Relaxed surfaces of TaNb2Ge6 (C222)

Miller indices refer to the conventional cell with roughly a = 5.0 Å, b = 8.6 Å, c = 6.8 Å. A slab's termination, or an adsorbate's site, needn't be the most stable one. Unless it was free, the lattice is the bulk crystal's, which may come from another functional.

A (201) slab (24 Ge, 8 Nb and 4 Ta atoms), relaxed in r2SCAN:
36
Lattice="8.3994 0 0 3.9829 7.3951 0 0 0 22.7305" pbc="T T F"
Ge 9.451 6.549 7.425
Ge 3.887 1.577 7.567
Nb 2.55 4.022 7.736
Ge 6.333 6.854 7.717
Ge 8.961 2.237 7.768
Ge 5.192 3.808 8.031
Ta 7.75 4.599 8.008
Ge 3.61 6.321 8.141
Nb 6.544 1.388 8.39
Ge 2.566 2.3 9.755
Ge 9.478 4.897 9.887
Nb 8.023 7.302 9.869
Ta 0.719 0.401 10.017
Ge 6.177 5.357 10.073
Ge 7.695 2.939 10.226
Nb 3.63 4.672 10.519
Ge 5.141 2.313 10.552
Ge 10.587 7.175 10.613
Ge 7.973 5.614 12.117
Ge 2.453 0.708 12.179
Nb 9.493 3.157 12.212
Ge 4.674 6.151 12.504
Ge 7.681 1.239 12.658
Ta 6.234 3.695 12.714
Ge 10.505 5.51 12.844
Nb 5.094 0.537 12.862
Ge 3.687 2.969 12.975
Nb 6.586 6.429 14.34
Ge 8.051 3.957 14.59
Ge 1.113 1.372 14.699
Ta 11.586 6.89 14.722
Ge 6.29 1.812 15.014
Nb 2.178 3.8 14.995
Ge 4.692 4.704 14.962
Ge 3.696 1.463 15.163
Ge 9.063 6.317 15.306

A (201) slab with H added as an adsorbate (24 Ge, 1 H, 8 Nb and 4 Ta atoms), relaxed in r2SCAN with the first 18 atoms held:
37
Lattice="8.3994 0 0 3.9829 7.3951 0 0 0 22.7305" pbc="T T F"
Ge 9.451 6.549 6.175
Ge 3.887 1.577 6.317
Ge 8.961 2.237 6.518
Nb 2.55 4.022 6.486
Ge 6.333 6.854 6.467
Ge 5.192 3.808 6.781
Ta 7.75 4.599 6.758
Ge 3.61 6.321 6.891
Nb 6.544 1.388 7.14
Ge 2.566 2.3 8.505
Ge 9.478 4.897 8.637
Nb 8.023 7.302 8.619
Ta 0.719 0.401 8.767
Ge 6.177 5.357 8.823
Ge 7.695 2.939 8.976
Ge 5.141 2.313 9.302
Nb 3.63 4.672 9.269
Ge 10.587 7.175 9.363
Ge 2.458 0.706 10.927
Nb 9.498 3.145 10.901
Ge 7.98 5.608 10.862
Ge 4.673 6.145 11.258
Ge 7.692 1.24 11.406
Ta 6.228 3.7 11.469
Nb 5.096 0.534 11.604
Ge 10.492 5.5 11.611
Ge 3.668 2.97 11.736
Nb 6.602 6.431 13.084
Ge 8.092 3.965 13.302
Ge 1.134 1.375 13.433
Ta 11.6 6.893 13.469
Ge 6.3 1.827 13.735
Ge 4.71 4.696 13.711
Ge 3.714 1.454 13.918
Nb 2.188 3.776 13.897
Ge 9.072 6.349 14.057
H 10.067 3.167 15.5

A (201) slab with H added as an adsorbate (24 Ge, 1 H, 8 Nb and 4 Ta atoms), relaxed in r2SCAN with the first 18 atoms held:
37
Lattice="8.3994 0 0 3.9829 7.3951 0 0 0 22.7305" pbc="T T F"
Ge 9.451 6.549 6.175
Ge 3.887 1.577 6.317
Ge 8.961 2.237 6.518
Nb 2.55 4.022 6.486
Ge 6.333 6.854 6.467
Ge 5.192 3.808 6.781
Ta 7.75 4.599 6.758
Ge 3.61 6.321 6.891
Nb 6.544 1.388 7.14
Ge 2.566 2.3 8.505
Ge 9.478 4.897 8.637
Nb 8.023 7.302 8.619
Ta 0.719 0.401 8.767
Ge 6.177 5.357 8.823
Ge 7.695 2.939 8.976
Ge 5.141 2.313 9.302
Nb 3.63 4.672 9.269
Ge 10.587 7.175 9.363
Ge 2.449 0.705 10.929
Nb 9.495 3.154 10.948
Ge 7.978 5.604 10.858
Ge 4.664 6.149 11.268
Ge 7.681 1.235 11.421
Ta 6.226 3.704 11.454
Nb 5.083 0.534 11.602
Ge 10.488 5.502 11.614
Ge 3.681 2.975 11.724
Nb 6.599 6.421 13.076
Ge 8.054 3.955 13.33
Ge 1.114 1.375 13.439
Ta 11.593 6.902 13.58
Ge 6.26 1.837 13.736
Ge 4.696 4.674 13.673
Nb 2.17 3.79 13.76
Ge 3.688 1.436 13.924
Ge 9.06 6.318 14.038
H 11.974 7.047 15.322

A (201) slab with H added as an adsorbate (24 Ge, 1 H, 8 Nb and 4 Ta atoms), relaxed in r2SCAN with the first 18 atoms held:
37
Lattice="8.3994 0 0 3.9829 7.3951 0 0 0 22.7305" pbc="T T F"
Ge 9.451 6.549 6.175
Ge 3.887 1.577 6.317
Ge 8.961 2.237 6.518
Nb 2.55 4.022 6.486
Ge 6.333 6.854 6.467
Ge 5.192 3.808 6.781
Ta 7.75 4.599 6.758
Ge 3.61 6.321 6.891
Nb 6.544 1.388 7.14
Ge 2.566 2.3 8.505
Ge 9.478 4.897 8.637
Nb 8.023 7.302 8.619
Ta 0.719 0.401 8.767
Ge 6.177 5.357 8.823
Ge 7.695 2.939 8.976
Ge 5.141 2.313 9.302
Nb 3.63 4.672 9.269
Ge 10.587 7.175 9.363
Ge 2.46 0.723 10.938
Ge 7.973 5.63 10.876
Nb 9.479 3.158 10.959
Ge 4.674 6.15 11.255
Ge 7.688 1.234 11.392
Ta 6.273 3.658 11.414
Nb 5.099 0.571 11.589
Ge 10.501 5.51 11.602
Ge 3.688 2.995 11.717
Nb 6.57 6.451 13.086
Ge 1.111 1.367 13.412
Ge 8.087 3.985 13.369
Ta 11.543 6.786 13.555
Ge 4.838 4.606 13.652
Ge 6.339 1.817 13.772
Nb 2.263 3.873 13.816
Ge 3.708 1.5 13.931
Ge 8.975 6.483 14.059
H 11.19 5.432 14.896

A (201) slab with Cl added as an adsorbate (1 Cl, 24 Ge, 8 Nb and 4 Ta atoms), relaxed in r2SCAN with the first 18 atoms held:
37
Lattice="8.3994 0 0 3.9829 7.3951 0 0 0 22.7305" pbc="T T F"
Ge 9.451 6.549 6.175
Ge 3.887 1.577 6.317
Ge 8.961 2.237 6.518
Nb 2.55 4.022 6.486
Ge 6.333 6.854 6.467
Ge 5.192 3.808 6.781
Ta 7.75 4.599 6.758
Ge 3.61 6.321 6.891
Nb 6.544 1.388 7.14
Ge 2.566 2.3 8.505
Ge 9.478 4.897 8.637
Nb 8.023 7.302 8.619
Ta 0.719 0.401 8.767
Ge 6.177 5.357 8.823
Ge 7.695 2.939 8.976
Ge 5.141 2.313 9.302
Nb 3.63 4.672 9.269
Ge 10.587 7.175 9.363
Ge 2.461 0.705 10.925
Nb 9.495 3.137 10.909
Ge 7.989 5.602 10.856
Ge 4.667 6.144 11.259
Ge 7.681 1.235 11.399
Ta 6.228 3.704 11.468
Nb 5.091 0.529 11.597
Ge 10.493 5.476 11.646
Ge 3.669 2.983 11.755
Nb 6.609 6.417 13.073
Ge 8.108 3.985 13.296
Ge 1.14 1.375 13.386
Ta 11.598 6.912 13.47
Ge 6.294 1.851 13.736
Ge 4.702 4.676 13.692
Ge 3.731 1.427 13.905
Nb 2.183 3.763 14.031
Ge 9.081 6.407 14.058
Cl 10.363 3.675 16.337

A (201) slab with Cl added as an adsorbate (1 Cl, 24 Ge, 8 Nb and 4 Ta atoms), relaxed in r2SCAN with the first 18 atoms held:
37
Lattice="8.3994 0 0 3.9829 7.3951 0 0 0 22.7305" pbc="T T F"
Ge 9.451 6.549 6.175
Ge 3.887 1.577 6.317
Ge 8.961 2.237 6.518
Nb 2.55 4.022 6.486
Ge 6.333 6.854 6.467
Ge 5.192 3.808 6.781
Ta 7.75 4.599 6.758
Ge 3.61 6.321 6.891
Nb 6.544 1.388 7.14
Ge 2.566 2.3 8.505
Ge 9.478 4.897 8.637
Nb 8.023 7.302 8.619
Ta 0.719 0.401 8.767
Ge 6.177 5.357 8.823
Ge 7.695 2.939 8.976
Ge 5.141 2.313 9.302
Nb 3.63 4.672 9.269
Ge 10.587 7.175 9.363
Ge 2.459 0.706 10.92
Ge 7.982 5.604 10.855
Nb 9.501 3.155 10.953
Ge 4.657 6.154 11.271
Ge 7.673 1.237 11.411
Ta 6.223 3.705 11.431
Nb 5.089 0.531 11.603
Ge 10.506 5.52 11.643
Ge 3.685 2.989 11.718
Nb 6.597 6.413 13.065
Ge 1.137 1.398 13.348
Ge 8.051 3.957 13.328
Ge 6.24 1.878 13.702
Ge 4.718 4.639 13.675
Ta 11.602 6.929 13.683
Nb 2.178 3.795 13.765
Ge 3.684 1.421 13.933
Ge 9.05 6.307 14.033
Cl 12.047 7.062 15.994

A (131) slab (24 Ge, 8 Nb and 4 Ta atoms), relaxed in r2SCAN with the first 18 atoms held:
36
Lattice="8.4005 0 0 -3.9803 7.3965 0 0 0 22.7248" pbc="T T F"
Ge 6.927 0.059 9.784
Ta 0 2.508 9.808
Ge 1.473 4.956 9.832
Ge 2.57 1.84 10.201
Ge 4.013 4.261 10.193
Nb -2.905 6.753 10.2
Ge 5.83 2.351 10.566
Ge -1.067 4.838 10.606
Nb 0.399 7.289 10.583
Ge 1.473 3.318 12.119
Ta 2.947 5.767 12.142
Ge 0 0.819 12.166
Ge 2.54 0.124 12.527
Nb 4.022 2.616 12.534
Ge 5.517 5.099 12.535
Ge 5.86 0.701 12.941
Nb -1.075 3.151 12.918
Ge 0.377 5.61 12.901
Ge -0.047 4.179 7.396
Ge 6.959 1.569 7.565
Ge 1.194 1.198 7.755
Ge 3.997 5.741 7.752
Ta 1.466 6.652 7.765
Ge 4.384 1.666 8.04
Nb 2.474 3.535 7.971
Ge -1.088 6.506 8.216
Nb 5.907 3.996 8.371
Ta 1.412 1.671 14.336
Ge 2.947 4.097 14.514
Ge 4.501 6.623 14.671
Nb -1.365 5.824 14.757
Ge 3.831 0.816 14.98
Ge 5.593 3.571 14.963
Nb 1.878 6.416 14.988
Ge 7.186 1.443 15.157
Ge 0.404 3.897 15.324

A (131) slab (24 Ge, 8 Nb and 4 Ta atoms), relaxed in r2SCAN with the first 18 atoms held:
36
Lattice="8.4005 0 0 -3.9803 7.3965 0 0 0 22.7248" pbc="T T F"
Ge -0.047 4.179 6.146
Ge 6.959 1.569 6.315
Ge 1.194 1.198 6.505
Ge 3.997 5.741 6.502
Ta 1.466 6.652 6.515
Nb 2.474 3.535 6.721
Ge 4.384 1.666 6.79
Ge -1.088 6.506 6.966
Nb 5.907 3.996 7.121
Ge 6.927 0.059 8.534
Ta 0 2.508 8.558
Ge 1.473 4.956 8.582
Ge 4.013 4.261 8.943
Nb -2.905 6.753 8.95
Ge 2.57 1.84 8.951
Ge 5.83 2.351 9.316
Nb 0.399 7.289 9.333
Ge -1.067 4.838 9.356
Ge 1.479 3.307 10.875
Ge 0 0.76 10.971
Ta 2.924 5.777 10.966
Ge 2.563 0.106 11.298
Ge 5.488 5.102 11.402
Nb 3.998 2.657 11.454
Nb -1.063 3.146 11.636
Ge 0.362 5.56 11.621
Ge 5.845 0.763 11.734
Ta 1.419 1.679 13.097
Ge 2.909 4.121 13.342
Nb -1.352 5.842 13.531
Ge 4.496 6.643 13.458
Nb 1.862 6.427 13.741
Ge 3.831 0.826 13.751
Ge 5.629 3.576 13.757
Ge 7.189 1.467 13.934
Ge 0.375 3.897 14.078

A (131) slab (24 Ge, 8 Nb and 4 Ta atoms), relaxed in r2SCAN with the first 18 atoms held:
36
Lattice="8.4005 0 0 -3.9803 7.3965 0 0 0 22.7248" pbc="T T F"
Ge 0.404 3.897 6.151
Ge 7.186 1.443 6.318
Ge 3.831 0.816 6.495
Ge 5.593 3.571 6.512
Nb 1.878 6.416 6.487
Nb -1.365 5.824 6.717
Ge 4.501 6.623 6.804
Ge 2.947 4.097 6.961
Ta 1.412 1.671 7.139
Ge 5.86 0.701 8.534
Nb -1.075 3.151 8.557
Ge 0.377 5.61 8.574
Ge 2.54 0.124 8.948
Nb 4.022 2.616 8.941
Ge 5.517 5.099 8.94
Ge 0 0.819 9.309
Ta 2.947 5.767 9.333
Ge 1.473 3.318 9.356
Ge -1.089 4.836 10.886
Ge 5.777 2.337 10.97
Nb 0.417 7.276 10.966
Ge 3.992 4.282 11.305
Ge 2.584 1.825 11.402
Nb -2.853 6.76 11.441
Ta -0.011 2.518 11.64
Ge 1.433 4.916 11.596
Ge 6.994 0.092 11.716
Nb 5.911 4.006 13.125
Ge -1.052 6.486 13.338
Ge 4.406 1.676 13.472
Nb 2.486 3.565 13.524
Ge 4.012 5.757 13.735
Ta 1.485 6.645 13.696
Ge 1.183 1.236 13.769
Ge 6.981 1.58 13.936
Ge -0.032 4.156 14.082

A (131) slab with H added as an adsorbate (24 Ge, 1 H, 8 Nb and 4 Ta atoms), relaxed in r2SCAN with the first 18 atoms held:
37
Lattice="-3.9803 7.3965 0 -8.4005 0 0 0 0 22.7248" pbc="T T F"
Ge -7.997 3.897 6.151
Ge -1.214 1.443 6.318
Ge -4.569 0.816 6.495
Ge -2.808 3.571 6.512
Nb -6.523 6.416 6.487
Nb -9.765 5.824 6.717
Ge -3.899 6.623 6.804
Ge -5.453 4.097 6.961
Ta -6.988 1.671 7.139
Ge -2.54 0.701 8.534
Nb -9.475 3.151 8.557
Ge -8.024 5.61 8.574
Ge -5.86 0.124 8.948
Nb -4.379 2.616 8.941
Ge -2.884 5.099 8.94
Ge -8.4 0.819 9.309
Ta -5.454 5.767 9.333
Ge -6.927 3.318 9.356
Ge -9.481 4.842 10.877
Nb -7.984 7.293 10.889
Ge -2.618 2.335 10.966
Ge -4.413 4.285 11.305
Ge -5.808 1.824 11.401
Nb -11.255 6.752 11.449
Ta -8.412 2.523 11.631
Ge -6.981 4.935 11.621
Ge -1.427 0.079 11.731
Nb -2.469 4.002 13.111
Ge -9.394 6.484 13.299
Ge -3.97 1.657 13.435
Nb -5.895 3.562 13.519
Ge -7.21 1.22 13.735
Ge -4.356 5.765 13.737
Ge -1.4 1.584 13.933
Ta -6.887 6.642 13.879
Ge -8.422 4.118 14.074
H -7.299 7.036 15.569

A (131) slab with H added as an adsorbate (24 Ge, 1 H, 8 Nb and 4 Ta atoms), relaxed in r2SCAN with the first 18 atoms held:
37
Lattice="-3.9803 7.3965 0 -8.4005 0 0 0 0 22.7248" pbc="T T F"
Ge -8.447 4.179 6.146
Ge -1.442 1.569 6.315
Ge -7.207 1.198 6.505
Ge -4.403 5.741 6.502
Ta -6.934 6.652 6.515
Nb -5.926 3.535 6.721
Ge -4.017 1.666 6.79
Ge -9.488 6.506 6.966
Nb -2.494 3.996 7.121
Ge -1.473 0.059 8.534
Ta -8.4 2.508 8.558
Ge -6.927 4.956 8.582
Ge -4.387 4.261 8.943
Nb -11.306 6.753 8.95
Ge -5.83 1.84 8.951
Ge -2.57 2.351 9.316
Nb -8.002 7.289 9.333
Ge -9.467 4.838 9.356
Ge -6.919 3.315 10.868
Ta -5.462 5.786 10.89
Ge -8.401 0.764 10.969
Ge -5.83 0.105 11.302
Ge -2.916 5.111 11.402
Nb -4.407 2.646 11.46
Nb -9.459 3.151 11.631
Ge -8.018 5.553 11.639
Ge -2.546 0.745 11.746
Ta -6.993 1.694 13.09
Ge -5.521 4.16 13.297
Ge -3.92 6.659 13.43
Nb -9.761 5.854 13.527
Ge -2.793 3.575 13.723
Ge -4.576 0.851 13.754
Ge -1.213 1.483 13.94
Nb -6.531 6.455 13.898
Ge -8.051 3.893 14.085
H -5.723 6.259 15.486

A (131) slab with Cl added as an adsorbate (1 Cl, 24 Ge, 8 Nb and 4 Ta atoms), relaxed in r2SCAN with the first 18 atoms held:
37
Lattice="-3.9803 7.3965 0 -8.4005 0 0 0 0 22.7248" pbc="T T F"
Ge -7.997 3.897 6.151
Ge -1.214 1.443 6.318
Ge -4.569 0.816 6.495
Ge -2.808 3.571 6.512
Nb -6.523 6.416 6.487
Nb -9.765 5.824 6.717
Ge -3.899 6.623 6.804
Ge -5.453 4.097 6.961
Ta -6.988 1.671 7.139
Ge -2.54 0.701 8.534
Nb -9.475 3.151 8.557
Ge -8.024 5.61 8.574
Ge -5.86 0.124 8.948
Nb -4.379 2.616 8.941
Ge -2.884 5.099 8.94
Ge -8.4 0.819 9.309
Ta -5.454 5.767 9.333
Ge -6.927 3.318 9.356
Ge -9.47 4.847 10.868
Nb -7.984 7.3 10.892
Ge -2.612 2.331 10.965
Ge -4.421 4.282 11.304
Ge -5.817 1.826 11.389
Nb -11.259 6.746 11.439
Ta -8.412 2.526 11.624
Ge -6.978 4.961 11.651
Ge -1.43 0.062 11.753
Nb -2.465 4.014 13.097
Ge -9.38 6.46 13.28
Ge -3.963 1.667 13.387
Nb -5.91 3.533 13.51
Ge -7.218 1.179 13.733
Ge -4.367 5.775 13.716
Ge -1.381 1.615 13.921
Ta -6.9 6.674 14.008
Ge -8.421 4.054 14.075
Cl -7.105 6.747 16.3

A (131) slab with Cl added as an adsorbate (1 Cl, 24 Ge, 8 Nb and 4 Ta atoms), relaxed in r2SCAN with the first 18 atoms held:
37
Lattice="-3.9803 7.3965 0 -8.4005 0 0 0 0 22.7248" pbc="T T F"
Ge -8.447 4.179 6.146
Ge -1.442 1.569 6.315
Ge -7.207 1.198 6.505
Ge -4.403 5.741 6.502
Ta -6.934 6.652 6.515
Nb -5.926 3.535 6.721
Ge -4.017 1.666 6.79
Ge -9.488 6.506 6.966
Nb -2.494 3.996 7.121
Ge -1.473 0.059 8.534
Ta -8.4 2.508 8.558
Ge -6.927 4.956 8.582
Ge -4.387 4.261 8.943
Nb -11.306 6.753 8.95
Ge -5.83 1.84 8.951
Ge -2.57 2.351 9.316
Nb -8.002 7.289 9.333
Ge -9.467 4.838 9.356
Ge -6.919 3.327 10.861
Ta -5.454 5.789 10.894
Ge -8.405 0.766 10.968
Ge -5.827 0.099 11.303
Ge -2.906 5.101 11.396
Nb -4.41 2.647 11.455
Nb -9.452 3.146 11.619
Ge -7.995 5.566 11.669
Ge -2.56 0.738 11.769
Ta -6.985 1.705 13.076
Ge -5.543 4.166 13.293
Ge -3.921 6.664 13.386
Nb -9.771 5.839 13.522
Ge -4.554 0.856 13.736
Ge -2.805 3.552 13.728
Ge -1.197 1.513 13.93
Nb -6.516 6.453 14.037
Ge -8.108 3.868 14.082
Cl -6.319 6.291 16.341
